Relaxed crystal structures

CeAgZnAs2 (P3m1), relaxed in r2SCAN+rVV10:
{"group": "P3m1", "cell": {"a": 4.286, "c": 6.94}, "sites": [["Ce", "1a", 0, 0, 0], ["Ag", "1b", "1/3", "2/3", 0.3547], ["Zn", "1c", "2/3", "1/3", 0.6104], ["As", "1b", "1/3", "2/3", 0.7395], ["As", "1c", "2/3", "1/3", 0.2372]]}

Ca3Ag3Zn8 (Immm), relaxed in r2SCAN+rVV10:
{"group": "Immm", "cell": {"a": 4.384, "b": 8.969, "c": 13.203}, "sites": [["Ca", "2a", 0, 0, 0], ["Ca", "4i", 0, 0, 0.306], ["Ag", "2d", 0.5, 0, 0.5], ["Ag", "4h", 0, 0.2139, 0.5], ["Zn", "8l", 0, 0.276, 0.1334], ["Zn", "8l", 0, 0.3578, 0.3254]]}

Tb2AgZn (P4/mmm), relaxed in r2SCAN+rVV10:
{"group": "P4/mmm", "cell": {"a": 3.574, "c": 7.109}, "sites": [["Tb", "2g", 0, 0, 0.2572], ["Ag", "1c", 0.5, 0.5, 0], ["Zn", "1d", 0.5, 0.5, 0.5]]}

Ca4Ag3Zn (Pmm2), relaxed in r2SCAN+rVV10:
{"group": "Pmm2", "cell": {"a": 4.07, "b": 4.543, "c": 11.329}, "sites": [["Ca", "1a", 0, 0, 0], ["Ca", "1b", 0, 0.5, 0.2868], ["Ca", "1c", 0.5, 0, 0.5006], ["Ca", "1d", 0.5, 0.5, 0.7867], ["Ag", "1a", 0, 0, 0.7173], ["Ag", "1b", 0, 0.5, 0.5694], ["Ag", "1c", 0.5, 0, 0.2093], ["Zn", "1d", 0.5, 0.5, 0.0759]]}

CaAgZn (C2/m), relaxed in r2SCAN+rVV10:
{"group": "C2/m", "cell": {"a": 10.596, "b": 4.574, "c": 7.287, "beta": 133.22}, "sites": [["Ca", "4i", 0.0522, 0, 0.3055], ["Ag", "4i", 0.3285, 0, 0.2625], ["Zn", "4i", 0.3424, 0, 0.8987]]}

Ca2AgZn3 (Cm), relaxed in r2SCAN+rVV10:
{"group": "Cm", "cell": {"a": 10.408, "b": 4.563, "c": 7.321, "beta": 133.98}, "sites": [["Ca", "2a", 0, 0, 0], ["Ca", "2a", 0.1064, 0, 0.6087], ["Ag", "2a", 0.3926, 0, 0.5839], ["Zn", "2a", 0.3867, 0, 0.1985], ["Zn", "2a", 0.71, 0, 0.3988], ["Zn", "2a", 0.725, 0, 0.0474]]}

Ba2Ag5Zn5 (Amm2), relaxed in r2SCAN+rVV10:
{"group": "Amm2", "cell": {"a": 5.31, "b": 10.747, "c": 8.845}, "sites": [["Ba", "2a", 0, 0, 0], ["Ba", "2b", 0.5, 0, 0.3414], ["Ag", "2a", 0, 0, 0.6074], ["Ag", "4d", 0, 0.1942, 0.3923], ["Ag", "4e", 0.5, 0.1854, 0.9354], ["Zn", "2b", 0.5, 0, 0.7325], ["Zn", "8f", 0.2529, 0.21, 0.6634]]}

Ag2CdZn (P4/mmm), relaxed in r2SCAN+rVV10:
{"group": "P4/mmm", "cell": {"a": 3.118, "c": 6.898}, "sites": [["Ag", "2g", 0, 0, 0.276], ["Cd", "1c", 0.5, 0.5, 0], ["Zn", "1d", 0.5, 0.5, 0.5]]}

Mg2Ag5Zn5 (C2/m), relaxed in r2SCAN+rVV10:
{"group": "C2/m", "cell": {"a": 12.728, "b": 3.556, "c": 9.53, "beta": 118.39}, "sites": [["Mg", "4i", 0.4144, 0, 0.7463], ["Ag", "2a", 0, 0, 0], ["Ag", "4i", 0.0886, 0, 0.7553], ["Ag", "4i", 0.1649, 0, 0.5104], ["Zn", "2d", 0, 0.5, 0.5], ["Zn", "4i", 0.2508, 0, 0.2383], ["Zn", "4i", 0.331, 0, 0.9956]]}

Ca2AgZn (P4/mmm), relaxed in r2SCAN+rVV10:
{"group": "P4/mmm", "cell": {"a": 3.636, "c": 7.339}, "sites": [["Ca", "2g", 0, 0, 0.2537], ["Ag", "1c", 0.5, 0.5, 0], ["Zn", "1d", 0.5, 0.5, 0.5]]}
